Relaxed structures: amorphous SiO2/HfO2 with an oxide layer of 75% B and 25% Ac

Each slab has the added oxide between SiO2 below and HfO2 above. Learned potentials melted, quenched and relaxed it. DFT then relaxed only its middle, for up to 12 steps.

A slab (Ac2B6Hf24O108Si24), relaxed in r2SCAN:
164
Lattice="10.5 0 0 0 10.5 0 0 0 29" pbc="T T F"
O 0.847 8.879 5.117
O 0.932 1.259 5.332
O 0.265 6.257 5.444
O 2.784 7.264 5.459
Si 1.23 7.497 5.887
O 1.045 3.868 6.037
Si 0.783 10.255 5.968
O 8.918 4.305 6.106
O 5.348 8.243 6.069
O 4.71 5.647 6.197
Si 4.135 7.156 6.316
Si 10.377 4.962 6.35
Si 1.398 2.364 6.461
O 9.794 10.191 6.564
O 8.168 1.87 6.687
O 2.973 2.084 6.763
O 4.761 0.127 6.853
O 6.418 3.913 6.884
O 2.071 10.156 6.986
Si 7.937 3.423 7.061
Si 5.804 9.42 7.137
O 7.31 9.97 7.069
Si 8.584 0.428 7.311
Si 3.33 0.616 7.392
Si 5.347 4.935 7.512
O 1.03 7.616 7.516
O 0.608 2.029 7.842
O 10.328 5.417 7.913
O 3.703 7.353 7.875
O 4.253 4.157 8.422
O 5.888 6.121 8.534
O 8.192 3.64 8.634
O 5.713 8.797 8.641
Si 0.256 6.779 8.681
O 9.165 0.664 8.833
Si 4.938 7.411 8.931
O 3.46 0.611 9
O 9.316 7.502 9.197
Si 0.003 1.484 9.252
Si 4.368 3.589 9.966
O 1.165 0.77 10.117
Si 8.901 3.77 10.053
O 1.09 6.53 10.083
O 10.05 2.674 10.226
Si 2.725 1.198 10.314
O 5.47 2.408 10.288
O 2.961 2.838 10.312
O 9.553 5.147 10.44
O 4.655 7.28 10.505
Si 8.449 7.532 10.62
O 7.175 6.501 10.817
O 4.921 4.772 10.933
O 7.813 8.979 10.928
O 7.678 3.617 11.058
O 7.442 0.982 11.255
Si 6.701 2.397 11.339
Si 0.076 6.042 11.299
Si 5.626 6.209 11.272
O 5.379 9.944 11.616
O 3.281 0.563 11.68
O 9.605 7.261 11.76
Si 7.004 10.021 11.832
B 4.458 0.214 12.301
O 0.615 5.223 12.56
O 6.431 2.704 12.934
O 5.534 6.392 12.867
O 9.069 3.631 13.412
O 7.299 9.966 13.434
O 4.734 0.663 13.56
Si 0.003 4.314 13.794
Si 7.577 3.335 13.961
O 1.103 3.313 14.298
Si 5.502 5.61 14.287
O 7.003 4.815 14.404
O 4.162 4.829 14.587
Hf 6.347 0.629 14.705
O 10.136 5.391 15.029
O 7.54 2.195 15.09
O 2.743 0.678 15.537
O 5.818 6.704 15.482
O 1.931 8.915 15.617
Ac 2.888 3.035 15.763
B 0.903 8.037 15.855
B 1.808 10.342 15.909
B 0.6 5.57 15.987
O 1.377 6.734 15.983
O 10.113 8.313 16.042
O 5.834 10.44 16.445
O 0.685 0.129 16.625
Hf 7.295 5.639 16.626
O 6.023 4.097 16.659
Ac 3.899 7.455 16.767
O 0.935 4.628 16.888
O 8.072 7.532 16.916
B 9.094 8.373 16.97
O 8.842 5.075 17.919
O 3.718 5.295 18.017
O 9.152 9.341 17.994
O 3.602 9.504 18.03
O 3.927 2.181 18.13
O 1.212 2.222 18.235
O 9.178 2.137 18.251
Hf 5.307 0.318 18.371
Hf 10.461 0.549 18.371
O 6.372 2.076 18.353
O 6.378 5.886 18.396
Hf 10.4 3.8 18.474
Hf 5.388 3.888 18.498
O 5.994 8.707 18.726
O 1.954 7.391 19.213
O 1.481 0.207 19.681
Hf 2.69 2.148 19.677
O 1.485 4.147 19.739
Hf 2.77 5.615 19.721
B 5.676 7.792 19.694
Hf 2.728 9.165 19.745
O 6.822 0.234 19.842
Hf 7.802 2.063 19.761
Hf 7.966 5.655 19.779
Hf 8.022 9.032 19.773
O 6.824 3.907 19.988
O 4.373 7.493 20.102
O 9.302 0.299 20.183
O 4.044 0.43 20.183
O 4.025 3.849 20.219
O 9.35 3.956 20.227
O 9.236 7.34 20.167
O 6.752 7.369 20.417
O 2.942 2.135 21.859
O 8.189 2.133 21.855
O 2.937 5.627 21.861
O 8.186 5.627 21.863
O 2.94 9.126 21.862
O 8.189 9.124 21.861
O 0.215 2.129 22.056
O 5.466 2.128 22.051
O 0.212 5.628 22.064
O 5.463 5.627 22.058
O 0.214 9.126 22.059
O 5.465 9.127 22.056
Hf 4.353 0.378 22.345
Hf 9.603 0.378 22.342
Hf 4.349 3.877 22.344
Hf 9.599 3.878 22.348
Hf 4.349 7.375 22.345
Hf 9.6 7.377 22.351
Hf 1.687 2.128 23.443
Hf 6.937 2.128 23.439
Hf 1.686 5.626 23.448
Hf 6.935 5.626 23.446
Hf 1.685 9.126 23.446
Hf 6.935 9.126 23.444
O 2.98 0.38 23.814
O 8.228 0.38 23.809
O 2.978 3.877 23.817
O 8.228 3.876 23.82
O 2.977 7.377 23.816
O 8.227 7.377 23.821
O 0.54 0.378 23.869
O 5.789 0.379 23.869
O 0.537 3.876 23.875
O 5.787 3.876 23.869
O 0.537 7.379 23.879
O 5.787 7.378 23.872
